Relaxed surfaces of MgHf2N3 (C2/m)

Miller indices refer to the conventional cell with roughly a = 5.5 Å, b = 9.5 Å, c = 5.5 Å, beta = 109.5°. A slab's termination, or an adsorbate's site, needn't be the most stable one. Unless it was free, the lattice is the bulk crystal's, which may come from another functional.

A (131) slab (20 Hf, 10 Mg and 30 N atoms), relaxed in r2SCAN:
60
Lattice="7.0868 0 0 2.8297 8.498 0 0 0 24.0064" pbc="T T F"
N 1.711 1.783 7.481
N 4.596 3.22 7.531
N 7.419 4.545 7.477
N 3.224 5.998 7.516
N 5.953 7.403 7.536
N 6.073 0.374 7.553
Mg 3.873 1.024 7.559
Hf 6.711 2.461 7.644
Hf 2.443 3.881 7.629
Hf 5.345 5.322 7.619
Mg 8.122 6.738 7.553
Hf 3.896 8.153 7.604
N 6.716 2.469 9.723
N 2.462 3.88 9.691
N 5.298 5.296 9.684
N 8.127 6.706 9.731
N 3.886 8.144 9.678
Hf 5.985 0.314 9.801
N 3.888 1.062 9.763
Mg 1.766 1.749 9.786
Hf 4.58 3.124 9.818
Mg 7.423 4.613 9.783
Hf 3.119 6.032 9.835
Hf 6.072 7.456 9.835
N 6.034 0.37 12.008
Hf 3.877 1.053 12.035
N 1.762 1.754 11.985
Hf 6.73 2.479 12.003
N 4.611 3.204 12.021
Hf 2.496 3.905 11.971
N 7.426 4.588 11.999
Mg 5.312 5.309 11.993
N 3.23 6.043 12.004
Hf 8.145 6.728 12.003
N 5.973 7.413 12.002
Mg 3.891 8.146 12.014
Mg 6.037 0.345 14.224
Hf 1.793 1.833 14.189
Mg 4.608 3.209 14.221
N 2.486 3.896 14.244
Hf 7.475 4.644 14.206
Hf 3.131 5.999 14.171
Hf 6.084 7.424 14.172
N 3.912 1.078 14.315
N 6.744 2.489 14.284
N 5.317 5.312 14.329
N 8.163 6.749 14.275
N 3.905 8.16 14.323
Hf 3.93 1.077 16.378
Hf 6.749 2.497 16.362
Mg 2.5 3.934 16.447
Hf 5.307 5.303 16.402
Hf 3.858 8.134 16.387
N 6.041 0.413 16.53
N 1.777 1.738 16.475
N 4.663 3.175 16.525
N 7.387 4.584 16.454
N 3.25 6.052 16.471
Mg 8.167 6.718 16.454
N 5.979 7.457 16.491

A (10-1) slab (20 Hf, 10 Mg and 30 N atoms), relaxed in r2SCAN:
60
Lattice="6.342 0 0 0 9.5048 0 0 0 23.9735" pbc="T T F"
N 1.668 0 7.519
N 4.693 0 7.515
Mg 0.027 1.556 7.535
N 1.633 3.212 7.466
N 4.753 3.199 7.517
N 1.633 6.292 7.466
N 4.753 6.305 7.517
Mg 0.027 7.949 7.535
Hf 3.173 1.58 7.589
Hf 0.05 4.752 7.621
Hf 3.176 4.752 7.649
Hf 3.173 7.925 7.589
N 0.028 1.594 9.718
N 3.184 1.59 9.664
N 0.018 4.752 9.694
N 3.211 4.752 9.721
N 0.028 7.911 9.718
N 3.184 7.915 9.664
Hf 1.536 0 9.798
Hf 4.809 0 9.808
Mg 1.601 3.147 9.773
Hf 4.818 3.112 9.8
Mg 1.601 6.358 9.773
Hf 4.818 6.392 9.8
N 1.624 0 11.989
N 4.718 0 11.984
Hf 0 1.592 11.987
Mg 3.171 1.584 11.987
N 1.611 3.167 11.972
N 4.732 3.167 12.001
Hf 0 4.752 11.987
Hf 3.171 4.752 11.987
N 1.611 6.338 11.972
N 4.732 6.338 12.001
Hf 0 7.913 11.987
Mg 3.171 7.92 11.987
Hf 1.534 0 14.166
Hf 4.807 0 14.176
Hf 1.525 3.112 14.174
Mg 4.742 3.147 14.201
Hf 1.525 6.392 14.174
Mg 4.742 6.358 14.201
N 3.158 1.59 14.309
N 6.314 1.594 14.256
N 3.132 4.752 14.252
N 6.325 4.752 14.279
N 3.158 7.915 14.309
N 6.314 7.911 14.256
Hf 3.167 4.752 16.324
Hf 3.17 1.58 16.384
Mg 6.316 1.556 16.438
Hf 6.293 4.752 16.352
Hf 3.17 7.925 16.384
Mg 6.316 7.949 16.438
N 1.649 0 16.459
N 4.674 0 16.455
N 1.59 3.199 16.456
N 4.709 3.212 16.507
N 1.59 6.305 16.456
N 4.709 6.292 16.507
